Relaxed crystal structures

NbMoSi4 (P2), relaxed in r2SCAN:
{"group": "P2", "cell": {"a": 4.688, "b": 13.068, "c": 4.705, "beta": 119.7}, "sites": [["Nb", "1a", 0, 0, 0], ["Nb", "1a", 0, 0.4988, 0], ["Nb", "1c", 0.5, 0.6659, 0], ["Mo", "1b", 0, 0.3319, 0.5], ["Mo", "1b", 0, 0.8329, 0.5], ["Mo", "1c", 0.5, 0.167, 0], ["Si", "2e", 0.1772, 0.1669, 0.3412], ["Si", "2e", 0.1801, 0.6671, 0.3424], ["Si", "2e", 0.3363, 0.4982, 0.6558], ["Si", "2e", 0.338, 0.8328, 0.1794], ["Si", "2e", 0.3397, 0.9995, 0.6636], ["Si", "2e", 0.3424, 0.3319, 0.1763]]}

MoOsBe4 (F-43m), relaxed in r2SCAN:
{"group": "F-43m", "cell": {"a": 6.185}, "sites": [["Mo", "4a", 0, 0, 0], ["Os", "4c", 0.25, 0.25, 0.25], ["Be", "16e", 0.626, 0.626, 0.626]]}

MoOsZn4 (F-43m), relaxed in r2SCAN:
{"group": "F-43m", "cell": {"a": 6.843}, "sites": [["Os", "4a", 0, 0, 0], ["Mo", "4c", 0.25, 0.25, 0.25], ["Zn", "16e", 0.6249, 0.6249, 0.6249]]}
